Relaxed structures from a DFT study of Ni on Rh's site at the 1/2⟨110⟩ edge dislocation in Rh (Fm-3m)

They can include metastable forms and reference structures, such as a clean host or a free molecule. Learned potentials proposed many of the starting structures, and made any amorphous part.

The defect in the dipole's cell (NiRh743), relaxed in PBEsol with the first 502 atoms held:
744
Lattice="41.6992 0 0 0.0692 26.1953 2.3156 0 0 9.2623" pbc="T T T"
Rh 16.78 1.034 0.742
Rh 36.153 1.019 0.745
Rh 14 1.176 0.719
Rh 11.214 1.309 0.691
Rh 22.491 7.32 0.716
Rh 25.157 7.276 0.715
Rh 27.825 7.275 0.715
Rh 30.493 7.317 0.715
Rh 19.832 7.403 0.717
Rh 33.156 7.396 0.716
Rh 17.188 7.516 0.725
Rh 35.806 7.503 0.72
Rh 38.43 7.634 0.739
Rh 25.084 0.738 0.801
Rh 27.861 0.737 0.801
Rh 22.314 0.795 0.788
Rh 30.628 0.792 0.788
Rh 19.55 0.901 0.766
Rh 33.389 0.894 0.767
Rh 14.578 7.658 0.751
Rh 12.017 7.824 0.811
Rh 41.007 7.792 0.788
Rh 1.848 7.905 0.868
Rh 4.384 7.889 0.949
Rh 9.481 7.899 0.9
Rh 6.939 7.875 0.963
Rh 7.033 3.547 1.344
Rh 12.718 3.399 1.441
Rh 1.308 3.503 1.411
Rh 9.903 3.521 1.391
Rh 4.162 3.551 1.354
Rh 23.942 16.073 1.432
Rh 26.51 16.068 1.42
Rh 29.078 16.066 1.433
Rh 23.738 2.932 1.529
Rh 26.478 2.904 1.532
Rh 29.216 2.93 1.529
Rh 20.998 3.008 1.517
Rh 31.953 3.004 1.519
Rh 18.252 3.119 1.499
Rh 34.696 3.109 1.502
Rh 37.447 3.234 1.481
Rh 15.493 3.253 1.474
Rh 40.213 3.371 1.452
Rh 21.224 9.548 1.485
Rh 23.859 9.484 1.477
Rh 26.498 9.463 1.474
Rh 29.138 9.481 1.477
Rh 31.776 9.541 1.483
Rh 18.597 9.649 1.496
Rh 34.407 9.638 1.492
Rh 15.987 9.783 1.515
Rh 37.022 9.764 1.509
Rh 13.395 9.936 1.548
Rh 21.361 16.123 1.467
Rh 31.661 16.115 1.47
Rh 34.248 16.243 1.51
Rh 18.775 16.253 1.508
Rh 16.181 16.405 1.539
Rh 10.809 10.058 1.59
Rh 13.569 16.535 1.557
Rh 5.607 5.671 1.94
Rh 2.731 5.662 2.002
Rh 8.459 5.662 1.965
Rh 11.401 5.601 2.108
Rh 25.235 18.293 2.093
Rh 27.79 18.286 2.097
Rh 16.992 5.339 2.244
Rh 35.967 5.327 2.25
Rh 14.24 5.472 2.208
Rh 38.702 5.452 2.223
Rh 41.498 5.583 2.156
Rh 22.575 11.704 2.241
Rh 25.194 11.664 2.229
Rh 27.812 11.662 2.229
Rh 30.432 11.698 2.241
Rh 22.695 18.273 2.163
Rh 30.329 18.262 2.172
Rh 20.159 18.365 2.249
Rh 22.426 5.138 2.272
Rh 25.132 5.09 2.277
Rh 27.836 5.09 2.277
Rh 30.541 5.136 2.273
Rh 19.714 5.225 2.262
Rh 33.25 5.219 2.264
Rh 19.958 11.789 2.258
Rh 33.052 11.78 2.257
Rh 17.351 11.916 2.278
Rh 35.662 11.901 2.276
Rh 14.754 12.065 2.305
Rh 12.157 12.201 2.336
Rh 32.866 18.359 2.256
Rh 17.592 18.531 2.305
Rh 14.976 18.669 2.328
Rh 18.145 25.012 2.33
Rh 34.92 25 2.33
Rh 15.367 25.154 2.306
Rh 12.598 25.284 2.283
Rh 23.721 24.787 2.385
Rh 26.539 24.764 2.396
Rh 29.353 24.784 2.384
Rh 20.931 24.876 2.357
Rh 32.139 24.871 2.355
Rh 15.391 1.105 3.046
Rh 37.538 1.086 3.05
Rh 12.607 1.247 3.021
Rh 9.82 1.358 2.991
Rh 23.824 7.293 3.031
Rh 26.491 7.27 3.03
Rh 29.16 7.291 3.031
Rh 21.16 7.357 3.032
Rh 31.826 7.352 3.031
Rh 34.484 7.447 3.033
Rh 18.507 7.456 3.035
Rh 15.878 7.583 3.05
Rh 37.122 7.566 3.042
Rh 21.312 13.932 3.018
Rh 23.912 13.874 2.99
Rh 26.507 13.86 2.98
Rh 29.102 13.869 2.991
Rh 31.704 13.924 3.019
Rh 34.305 14.039 3.05
Rh 26.473 0.73 3.118
Rh 20.932 0.843 3.093
Rh 23.698 0.76 3.112
Rh 29.246 0.758 3.112
Rh 32.009 0.839 3.093
Rh 18.166 0.966 3.069
Rh 34.77 0.955 3.071
Rh 13.291 7.742 3.093
Rh 39.725 7.71 3.074
Rh 0.58 7.864 3.14
Rh 18.713 14.05 3.051
Rh 16.117 14.2 3.079
Rh 13.514 14.338 3.102
Rh 16.527 20.783 3.133
Rh 13.798 20.905 3.111
Rh 3.115 7.908 3.229
Rh 10.748 7.88 3.169
Rh 19.302 20.645 3.183
Rh 33.753 20.635 3.176
Rh 5.66 7.875 3.282
Rh 8.213 7.888 3.255
Rh 22.202 20.537 3.324
Rh 30.872 20.53 3.307
Rh 25.11 20.503 3.421
Rh 27.954 20.499 3.417
Rh 2.727 3.541 3.696
Rh 5.598 3.55 3.658
Rh 8.47 3.543 3.677
Rh 11.318 3.47 3.736
Rh 25.227 16.07 3.738
Rh 27.792 16.065 3.739
Rh 25.108 2.911 3.847
Rh 27.847 2.91 3.847
Rh 22.369 2.965 3.84
Rh 30.584 2.962 3.841
Rh 19.627 3.06 3.824
Rh 33.324 3.054 3.827
Rh 16.875 3.184 3.803
Rh 36.07 3.17 3.808
Rh 14.108 3.325 3.774
Rh 38.828 3.302 3.783
Rh 41.604 3.441 3.75
Rh 22.541 9.511 3.796
Rh 25.179 9.468 3.791
Rh 27.818 9.467 3.79
Rh 30.457 9.506 3.795
Rh 19.909 9.594 3.805
Rh 33.093 9.586 3.803
Rh 17.29 9.713 3.82
Rh 35.717 9.698 3.815
Rh 38.323 9.835 3.837
Rh 14.689 9.859 3.846
Rh 22.653 16.088 3.763
Rh 30.368 16.08 3.765
Rh 20.069 16.18 3.804
Rh 32.954 16.171 3.806
Rh 17.48 16.331 3.841
Rh 12.102 10.006 3.884
Rh 9.517 10.087 3.924
Rh 14.877 16.474 3.865
Rh 20.824 22.717 3.941
Rh 32.239 22.713 3.938
Rh 18.038 22.864 3.904
Rh 15.274 23.003 3.876
Rh 23.664 22.631 3.999
Rh 26.537 22.621 4.026
Rh 29.408 22.625 3.994
Rh 9.921 5.642 4.338
Rh 4.181 5.672 4.271
Rh 7.027 5.668 4.258
Rh 1.252 5.631 4.398
Rh 23.962 18.278 4.437
Rh 26.513 18.297 4.4
Rh 29.061 18.266 4.444
Rh 15.623 5.404 4.545
Rh 12.839 5.542 4.488
Rh 40.089 5.519 4.515
Rh 26.503 11.659 4.543
Rh 21.428 18.301 4.524
Rh 31.596 18.293 4.532
Rh 23.779 5.109 4.591
Rh 26.484 5.084 4.593
Rh 29.188 5.107 4.591
Rh 21.071 5.178 4.583
Rh 31.895 5.173 4.585
Rh 18.355 5.279 4.57
Rh 34.607 5.27 4.573
Rh 37.33 5.388 4.554
Rh 21.266 11.741 4.565
Rh 23.885 11.679 4.55
Rh 29.122 11.675 4.55
Rh 31.743 11.733 4.564
Rh 18.653 11.848 4.583
Rh 34.359 11.836 4.581
Rh 16.052 11.989 4.606
Rh 13.456 12.138 4.636
Rh 18.882 18.449 4.597
Rh 16.289 18.604 4.635
Rh 16.755 25.083 4.633
Rh 13.981 25.221 4.61
Rh 22.324 24.823 4.688
Rh 25.126 24.769 4.709
Rh 27.951 24.767 4.708
Rh 30.748 24.82 4.686
Rh 19.538 24.941 4.658
Rh 33.53 24.933 4.658
Rh 11.214 1.309 5.322
Rh 22.491 7.32 5.347
Rh 25.157 7.276 5.346
Rh 27.825 7.275 5.346
Rh 30.493 7.317 5.347
Rh 19.832 7.403 5.348
Rh 33.156 7.396 5.347
Rh 22.613 13.896 5.318
Rh 25.21 13.864 5.298
Rh 27.803 13.86 5.298
Rh 30.403 13.889 5.319
Rh 20.012 13.984 5.35
Rh 25.084 0.738 5.432
Rh 27.861 0.737 5.432
Rh 22.314 0.795 5.419
Rh 30.628 0.792 5.419
Rh 19.55 0.901 5.397
Rh 33.389 0.894 5.398
Rh 16.78 1.034 5.373
Rh 36.153 1.019 5.376
Rh 14 1.176 5.35
Rh 17.188 7.516 5.356
Rh 35.806 7.503 5.351
Rh 38.43 7.634 5.37
Rh 14.578 7.658 5.382
Rh 12.017 7.824 5.443
Rh 41.007 7.792 5.419
Rh 33.005 13.975 5.351
Rh 17.415 14.124 5.381
Rh 14.817 14.272 5.407
Rh 15.16 20.847 5.436
Rh 1.848 7.905 5.5
Rh 9.481 7.899 5.531
Rh 32.336 20.574 5.542
Rh 17.906 20.715 5.468
Rh 4.384 7.889 5.58
Rh 6.939 7.875 5.594
Rh 20.728 20.582 5.555
Rh 23.672 20.511 5.707
Rh 26.531 20.5 5.743
Rh 29.397 20.505 5.696
Rh 1.308 3.503 6.042
Rh 7.033 3.547 5.975
Rh 9.903 3.521 6.022
Rh 4.162 3.551 5.985
Rh 20.998 3.008 6.148
Rh 18.252 3.119 6.13
Rh 34.696 3.109 6.133
Rh 37.447 3.234 6.112
Rh 15.493 3.252 6.105
Rh 12.718 3.399 6.072
Rh 40.213 3.371 6.083
Rh 21.224 9.548 6.116
Rh 23.859 9.484 6.108
Rh 26.498 9.463 6.105
Rh 29.138 9.481 6.108
Rh 31.776 9.541 6.114
Rh 18.597 9.649 6.127
Rh 34.407 9.638 6.123
Rh 15.987 9.783 6.147
Rh 37.022 9.764 6.14
Rh 21.361 16.123 6.098
Rh 23.942 16.073 6.063
Rh 26.51 16.068 6.051
Rh 29.078 16.066 6.064
Rh 31.661 16.115 6.101
Rh 34.248 16.243 6.141
Rh 18.775 16.253 6.139
Rh 23.738 2.932 6.16
Rh 26.478 2.904 6.163
Rh 29.216 2.93 6.161
Rh 31.953 3.004 6.15
Rh 13.395 9.936 6.179
Rh 10.809 10.058 6.221
Rh 16.181 16.405 6.17
Rh 13.569 16.535 6.188
Rh 19.427 22.79 6.237
Rh 33.633 22.782 6.235
Rh 16.654 22.935 6.205
Rh 13.897 23.066 6.181
Rh 25.101 22.624 6.336
Rh 27.972 22.62 6.333
Rh 22.235 22.659 6.284
Rh 30.832 22.655 6.279
Rh 2.731 5.662 6.633
Rh 5.607 5.671 6.571
Rh 8.459 5.662 6.597
Rh 11.401 5.601 6.739
Rh 25.235 18.293 6.724
Rh 27.79 18.286 6.728
Rh 14.24 5.472 6.839
Rh 41.498 5.583 6.787
Rh 22.695 18.273 6.794
Rh 30.329 18.262 6.803
Rh 22.426 5.138 6.903
Rh 25.132 5.09 6.908
Rh 27.836 5.09 6.908
Rh 30.541 5.136 6.904
Rh 19.714 5.225 6.893
Rh 33.25 5.219 6.895
Rh 16.992 5.339 6.875
Rh 35.967 5.327 6.881
Rh 38.702 5.452 6.854
Rh 22.575 11.704 6.872
Rh 25.194 11.664 6.86
Rh 27.812 11.662 6.861
Rh 30.432 11.698 6.872
Rh 19.958 11.789 6.889
Rh 33.052 11.78 6.888
Rh 17.351 11.916 6.909
Rh 35.662 11.901 6.907
Rh 14.754 12.065 6.936
Rh 20.159 18.365 6.88
Rh 32.866 18.359 6.887
Rh 17.592 18.531 6.936
Rh 15.367 25.154 6.937
Rh 12.598 25.284 6.914
Rh 12.157 12.201 6.967
Rh 14.976 18.669 6.959
Rh 23.721 24.787 7.016
Rh 26.539 24.764 7.027
Rh 29.353 24.784 7.015
Rh 20.931 24.876 6.988
Rh 32.139 24.871 6.986
Rh 18.145 25.012 6.961
Rh 34.92 25 6.961
Rh 9.82 1.358 7.622
Rh 21.312 13.932 7.649
Rh 23.912 13.874 7.621
Rh 26.507 13.86 7.611
Rh 29.102 13.869 7.622
Rh 31.704 13.924 7.65
Rh 26.473 0.73 7.749
Rh 20.932 0.843 7.724
Rh 23.698 0.76 7.743
Rh 29.246 0.758 7.742
Rh 32.009 0.839 7.724
Rh 18.166 0.966 7.7
Rh 34.77 0.955 7.702
Rh 15.391 1.105 7.677
Rh 37.538 1.086 7.681
Rh 12.607 1.247 7.652
Rh 23.824 7.293 7.662
Rh 26.491 7.27 7.661
Rh 29.16 7.291 7.662
Rh 21.16 7.357 7.663
Rh 31.826 7.352 7.662
Rh 34.484 7.447 7.663
Rh 18.507 7.456 7.666
Rh 15.878 7.583 7.681
Rh 37.122 7.566 7.673
Rh 13.291 7.742 7.723
Rh 39.725 7.71 7.705
Rh 34.305 14.039 7.682
Rh 18.713 14.05 7.682
Rh 16.117 14.2 7.711
Rh 13.514 14.338 7.733
Rh 13.798 20.905 7.742
Rh 0.58 7.864 7.771
Rh 10.748 7.88 7.8
Rh 19.302 20.645 7.814
Rh 33.753 20.635 7.808
Rh 16.527 20.783 7.764
Rh 3.115 7.909 7.86
Rh 5.66 7.875 7.913
Rh 8.213 7.888 7.885
Rh 30.872 20.53 7.938
Rh 22.202 20.537 7.955
Rh 27.955 20.499 8.048
Rh 25.11 20.503 8.052
Rh 2.727 3.541 8.327
Rh 5.598 3.55 8.288
Rh 8.47 3.543 8.308
Rh 16.874 3.183 8.434
Rh 36.07 3.17 8.439
Rh 14.108 3.325 8.405
Rh 38.828 3.302 8.414
Rh 41.604 3.441 8.381
Rh 11.318 3.469 8.366
Rh 22.541 9.511 8.427
Rh 25.179 9.468 8.421
Rh 27.818 9.467 8.421
Rh 30.457 9.506 8.426
Rh 19.909 9.594 8.436
Rh 33.093 9.586 8.434
Rh 35.717 9.698 8.446
Rh 22.653 16.088 8.394
Rh 25.227 16.07 8.369
Rh 27.792 16.065 8.37
Rh 30.368 16.08 8.396
Rh 20.069 16.18 8.434
Rh 32.954 16.171 8.437
Rh 25.108 2.911 8.478
Rh 27.847 2.91 8.478
Rh 22.369 2.965 8.471
Rh 30.584 2.962 8.472
Rh 19.627 3.06 8.455
Rh 33.324 3.054 8.457
Rh 17.29 9.713 8.451
Rh 38.323 9.835 8.468
Rh 14.689 9.859 8.477
Rh 12.102 10.006 8.515
Rh 17.48 16.331 8.471
Rh 14.877 16.474 8.496
Rh 18.038 22.864 8.535
Rh 15.274 23.003 8.507
Rh 9.517 10.087 8.555
Rh 23.664 22.631 8.631
Rh 29.408 22.625 8.625
Rh 20.824 22.717 8.572
Rh 32.239 22.713 8.569
Rh 26.537 22.621 8.657
Rh 4.181 5.672 8.902
Rh 7.027 5.668 8.889
Rh 1.251 5.631 9.029
Rh 9.921 5.642 8.969
Rh 26.513 18.297 9.031
Rh 12.839 5.542 9.119
Rh 40.089 5.519 9.145
Rh 23.962 18.278 9.068
Rh 29.061 18.266 9.075
Rh 23.779 5.109 9.221
Rh 26.484 5.084 9.224
Rh 29.188 5.107 9.222
Rh 21.071 5.178 9.214
Rh 31.895 5.173 9.216
Rh 18.355 5.279 9.201
Rh 34.607 5.27 9.204
Rh 15.623 5.404 9.176
Rh 37.33 5.388 9.185
Rh 21.266 11.741 9.196
Rh 23.885 11.679 9.181
Rh 26.503 11.659 9.174
Rh 29.122 11.675 9.181
Rh 31.743 11.733 9.195
Rh 18.653 11.848 9.214
Rh 34.359 11.836 9.212
Rh 16.052 11.989 9.237
Rh 21.428 18.301 9.155
Rh 31.596 18.293 9.163
Rh 18.882 18.449 9.228
Rh 13.981 25.221 9.241
Rh 13.456 12.138 9.266
Rh 16.289 18.604 9.266
Rh 22.324 24.823 9.319
Rh 25.126 24.769 9.34
Rh 27.95 24.767 9.339
Rh 30.748 24.82 9.317
Rh 19.538 24.941 9.289
Rh 33.53 24.933 9.288
Rh 16.755 25.083 9.264
Rh 22.613 13.896 9.949
Rh 25.21 13.864 9.928
Rh 27.803 13.861 9.929
Rh 30.403 13.889 9.95
Rh 20.012 13.984 9.981
Rh 33.005 13.975 9.982
Rh 17.415 14.124 10.012
Rh 14.817 14.272 10.038
Rh 17.906 20.715 10.099
Rh 15.16 20.847 10.066
Rh 20.728 20.582 10.186
Rh 32.336 20.574 10.173
Rh 23.673 20.511 10.338
Rh 29.397 20.505 10.327
Rh 26.531 20.5 10.374
Rh 16.654 22.935 10.836
Rh 13.897 23.066 10.812
Rh 22.235 22.659 10.915
Rh 30.833 22.655 10.91
Rh 19.427 22.79 10.867
Rh 33.633 22.782 10.866
Rh 25.101 22.624 10.966
Rh 27.972 22.619 10.964
Rh 38.926 1.153 0.724
Rh 0.007 1.284 0.7
Rh 2.791 1.379 0.672
Rh 5.6 1.407 0.656
Rh 8.421 1.389 0.664
Rh 39.62 9.911 1.537
Rh 36.845 16.39 1.54
Rh 0.509 10.045 1.576
Rh 3.093 10.104 1.613
Rh 5.663 10.105 1.631
Rh 8.229 10.1 1.623
Rh 39.46 16.519 1.558
Rh 0.39 16.621 1.568
Rh 10.939 16.633 1.567
Rh 3.026 16.688 1.576
Rh 5.663 16.71 1.578
Rh 8.302 16.692 1.575
Rh 38.264 12.044 2.3
Rh 40.864 12.187 2.329
Rh 35.44 18.519 2.309
Rh 38.06 18.653 2.329
Rh 12.328 18.78 2.334
Rh 40.711 18.763 2.332
Rh 6.995 18.897 2.333
Rh 9.666 18.858 2.334
Rh 37.694 25.135 2.308
Rh 40.46 25.261 2.288
Rh 1.52 25.367 2.267
Rh 4.286 25.429 2.252
Rh 7.061 25.435 2.25
Rh 9.833 25.385 2.26
Rh 1.766 12.276 2.358
Rh 4.365 12.31 2.381
Rh 6.956 12.315 2.387
Rh 9.554 12.282 2.368
Rh 1.677 18.846 2.351
Rh 4.325 18.893 2.351
Rh 40.315 1.22 3.029
Rh 1.398 1.338 3.001
Rh 4.191 1.4 2.977
Rh 7.013 1.402 2.973
Rh 36.904 14.183 3.077
Rh 39.508 14.32 3.099
Rh 0.427 14.434 3.117
Rh 10.899 14.441 3.119
Rh 3.044 14.494 3.132
Rh 5.659 14.52 3.14
Rh 8.28 14.498 3.134
Rh 36.522 20.767 3.131
Rh 39.25 20.886 3.111
Rh 0.265 20.984 3.102
Rh 2.968 21.045 3.1
Rh 11.082 21.004 3.097
Rh 5.666 21.083 3.092
Rh 8.372 21.066 3.091
Rh 35.546 16.319 3.842
Rh 1.57 23.196 3.844
Rh 9.781 23.215 3.841
Rh 4.302 23.254 3.836
Rh 7.041 23.261 3.836
Rh 40.915 9.984 3.871
Rh 1.802 10.085 3.912
Rh 4.379 10.107 3.941
Rh 6.945 10.102 3.945
Rh 38.151 16.457 3.866
Rh 12.255 16.59 3.878
Rh 40.774 16.576 3.877
Rh 1.714 16.67 3.891
Rh 4.336 16.717 3.896
Rh 6.98 16.708 3.891
Rh 9.621 16.668 3.887
Rh 35.019 22.852 3.903
Rh 37.78 22.985 3.877
Rh 12.523 23.124 3.855
Rh 40.529 23.102 3.858
Rh 36.964 11.971 4.602
Rh 39.562 12.115 4.629
Rh 34.147 18.441 4.602
Rh 36.75 18.589 4.638
Rh 13.654 18.728 4.647
Rh 39.388 18.711 4.649
Rh 36.309 25.068 4.634
Rh 39.077 25.2 4.613
Rh 0.141 25.318 4.592
Rh 11.215 25.34 4.586
Rh 2.901 25.403 4.574
Rh 5.672 25.439 4.565
Rh 8.449 25.417 4.569
Rh 0.464 12.236 4.659
Rh 10.856 12.249 4.668
Rh 3.066 12.3 4.688
Rh 5.662 12.312 4.702
Rh 8.256 12.3 4.695
Rh 0.354 18.808 4.651
Rh 10.993 18.824 4.65
Ni 3 18.873 4.651
Rh 5.649 18.901 4.652
Rh 8.326 18.883 4.651
Rh 0.007 1.283 5.331
Rh 2.791 1.378 5.303
Rh 5.6 1.405 5.287
Rh 8.421 1.388 5.295
Rh 38.926 1.152 5.355
Rh 35.605 14.11 5.38
Rh 38.205 14.254 5.404
Rh 12.208 14.395 5.426
Rh 40.815 14.38 5.422
Rh 1.734 14.467 5.438
Rh 9.589 14.475 5.443
Rh 37.888 20.829 5.435
Rh 40.608 20.938 5.421
Rh 1.626 21.01 5.405
Rh 9.727 21.04 5.409
Rh 12.438 20.957 5.418
Rh 4.31 21.063 5.4
Rh 7.019 21.081 5.406
Rh 4.352 14.509 5.45
Rh 6.97 14.511 5.453
Rh 35.147 20.702 5.464
Rh 5.668 23.259 6.148
Rh 39.62 9.91 6.168
Rh 0.509 10.044 6.207
Rh 3.093 10.104 6.245
Rh 36.846 16.39 6.171
Rh 39.461 16.52 6.189
Rh 0.392 16.622 6.196
Rh 10.939 16.633 6.199
Rh 3.025 16.697 6.195
Rh 5.661 16.711 6.205
Rh 8.301 16.693 6.205
Rh 36.401 22.92 6.205
Rh 39.154 23.046 6.182
Rh 0.205 23.147 6.163
Rh 2.935 23.23 6.152
Rh 8.412 23.244 6.152
Rh 11.151 23.174 6.163
Rh 5.663 10.103 6.262
Rh 8.229 10.099 6.254
Rh 38.263 12.043 6.93
Rh 35.44 18.519 6.939
Rh 37.695 25.135 6.939
Rh 40.464 25.257 6.916
Rh 1.521 25.366 6.898
Rh 4.285 25.428 6.884
Rh 7.057 25.43 6.879
Rh 9.832 25.385 6.891
Rh 40.862 12.182 6.959
Rh 1.765 12.275 6.99
Rh 4.365 12.31 7.013
Rh 6.958 12.309 7.017
Rh 9.555 12.281 6.999
Rh 38.059 18.653 6.962
Rh 1.677 18.845 6.952
Rh 12.328 18.78 6.965
Rh 40.711 18.764 6.97
Rh 4.324 18.892 6.951
Rh 6.995 18.898 6.97
Rh 9.666 18.858 6.967
Rh 1.398 1.338 7.632
Rh 4.191 1.4 7.608
Rh 7.014 1.403 7.604
Rh 40.315 1.22 7.659
Rh 36.904 14.183 7.708
Rh 39.508 14.32 7.729
Rh 0.424 14.429 7.746
Rh 39.249 20.886 7.741
Rh 0.263 20.985 7.728
Rh 11.083 21.004 7.729
Rh 2.967 21.053 7.72
Rh 5.669 21.084 7.718
Rh 8.373 21.067 7.721
Rh 10.899 14.44 7.75
Rh 3.044 14.498 7.758
Rh 5.662 14.514 7.769
Rh 8.28 14.497 7.765
Rh 36.521 20.767 7.762
Rh 40.915 9.983 8.503
Rh 1.802 10.085 8.543
Rh 35.545 16.318 8.473
Rh 38.15 16.457 8.497
Rh 12.256 16.589 8.509
Rh 40.772 16.574 8.509
Rh 1.708 16.659 8.516
Rh 4.343 16.704 8.522
Rh 6.982 16.706 8.522
Rh 9.621 16.668 8.518
Rh 35.019 22.852 8.534
Rh 37.78 22.985 8.508
Rh 12.523 23.124 8.487
Rh 40.528 23.103 8.489
Rh 1.568 23.197 8.474
Rh 9.781 23.215 8.472
Rh 4.304 23.254 8.466
Rh 7.042 23.261 8.466
Rh 4.379 10.107 8.572
Rh 6.945 10.101 8.577
Rh 36.964 11.971 9.234
Rh 34.147 18.441 9.233
Rh 39.078 25.199 9.244
Rh 0.14 25.318 9.224
Rh 11.215 25.34 9.217
Rh 2.902 25.4 9.208
Rh 5.673 25.439 9.197
Rh 8.448 25.417 9.199
Rh 39.563 12.116 9.26
Rh 0.463 12.236 9.289
Rh 10.856 12.248 9.3
Rh 3.066 12.304 9.316
Rh 5.662 12.312 9.333
Rh 8.255 12.3 9.327
Rh 36.744 18.589 9.269
Rh 13.655 18.728 9.279
Rh 39.38 18.711 9.28
Rh 0.343 18.809 9.282
Rh 10.999 18.823 9.282
Rh 3 18.874 9.282
Rh 5.66 18.901 9.282
Rh 8.334 18.883 9.282
Rh 36.309 25.068 9.265
Rh 35.605 14.11 10.011
Rh 38.205 14.254 10.035
Rh 1.617 21.024 10.042
Rh 9.728 21.041 10.04
Rh 12.439 20.958 10.05
Rh 4.318 21.075 10.037
Rh 7.021 21.082 10.037
Rh 12.208 14.395 10.057
Rh 40.814 14.38 10.054
Rh 1.734 14.467 10.071
Rh 4.353 14.509 10.083
Rh 6.971 14.51 10.084
Rh 9.59 14.474 10.074
Rh 35.146 20.702 10.095
Rh 37.887 20.829 10.066
Rh 40.606 20.939 10.052
Rh 36.401 22.92 10.836
Rh 39.155 23.046 10.814
Rh 0.2 23.153 10.797
Rh 2.935 23.227 10.789
Rh 8.411 23.245 10.784
Rh 11.152 23.174 10.794
Rh 5.672 23.265 10.782
